Relaxed point defects in Ti2ZnN (P63/mmc)

Each is one defect in a periodic cell, named by the atoms that it adds and removes. Nearby atoms may have rearranged, and its site needn't be the most stable one. Unless it was free, the lattice is the bulk crystal's, which may come from another functional.

One Zn vacancy (N24Ti48Zn23), relaxed in r2SCAN:
95
Lattice="-9.0146 -5.2046 0 9.0146 -5.2046 0 0 0 13.3032" pbc="T T T"
N 0 -10.404 0.029
N -1.498 -7.81 0.029
N 1.498 -7.81 0.029
N -6.02 -5.199 0.009
N 0 -5.216 0.009
N 6.02 -5.199 0.009
Ti -3.007 -6.938 1.132
Ti 3.007 -6.938 1.132
Ti -4.501 -4.338 1.122
Ti -1.505 -4.332 1.122
Ti 1.505 -4.332 1.122
Ti 4.501 -4.338 1.122
Ti -3.008 -1.74 1.122
Ti 0 -1.737 1.132
Ti 3.008 -1.74 1.122
Ti 0 -6.923 1.166
Ti -7.498 -4.345 1.166
Ti 7.498 -4.345 1.166
Zn -4.544 -6.051 3.326
Zn 4.544 -6.051 3.326
Zn -1.612 -5.985 3.326
Zn 1.612 -5.985 3.326
Zn -3.005 -3.47 3.326
Zn 0 -3.512 3.326
Zn 3.005 -3.47 3.326
Zn -5.879 -3.418 3.326
Zn 5.879 -3.418 3.326
Zn -1.523 -1.006 3.326
Zn 1.523 -1.006 3.326
Ti -3.007 -6.938 5.52
Ti 0 -6.923 5.486
Ti 3.007 -6.938 5.52
Ti -7.498 -4.345 5.486
Ti -4.501 -4.338 5.529
Ti -1.505 -4.332 5.529
Ti 1.505 -4.332 5.529
Ti 4.501 -4.338 5.529
Ti 7.498 -4.345 5.486
Ti -3.008 -1.74 5.529
Ti 0 -1.737 5.52
Ti 3.008 -1.74 5.529
N 0 -10.404 6.623
N -1.498 -7.81 6.623
N 1.498 -7.81 6.623
N -6.02 -5.199 6.643
N 0 -5.216 6.643
N 6.02 -5.199 6.643
N -3.003 -5.206 6.658
N 3.003 -5.206 6.658
N -4.509 -2.603 6.658
N -1.502 -2.6 6.658
N 1.502 -2.6 6.658
N 4.509 -2.603 6.658
Ti 0 -8.674 7.744
Ti -2.995 -8.671 7.768
Ti 2.995 -8.671 7.768
Ti -7.52 -6.065 7.768
Ti -4.512 -6.069 7.778
Ti -1.5 -6.082 7.768
Ti 1.5 -6.082 7.768
Ti 4.512 -6.069 7.778
Ti 7.52 -6.065 7.768
Ti -3.005 -3.47 7.786
Ti 0 -3.475 7.778
Ti 3.005 -3.47 7.786
Zn -1.487 -9.533 9.977
Zn 1.487 -9.533 9.977
Zn 0 -6.957 9.977
Zn -6.021 -6.926 9.977
Zn -3.014 -6.934 9.977
Zn 3.014 -6.934 9.977
Zn 6.021 -6.926 9.977
Zn -1.496 -4.354 9.977
Zn 1.496 -4.354 9.977
Zn -4.525 -4.334 9.977
Zn 4.525 -4.334 9.977
Zn 0 -1.746 9.977
Ti -2.995 -8.671 12.187
Ti 0 -8.674 12.211
Ti 2.995 -8.671 12.187
Ti -7.52 -6.065 12.187
Ti -4.512 -6.069 12.177
Ti -1.5 -6.082 12.187
Ti 1.5 -6.082 12.187
Ti 4.512 -6.069 12.177
Ti 7.52 -6.065 12.187
Ti -3.005 -3.47 12.169
Ti 0 -3.475 12.177
Ti 3.005 -3.47 12.169
N -3.003 -5.206 13.296
N 3.003 -5.206 13.296
N -4.509 -2.603 13.296
N -1.502 -2.6 13.296
N 1.502 -2.6 13.296
N 4.509 -2.603 13.296
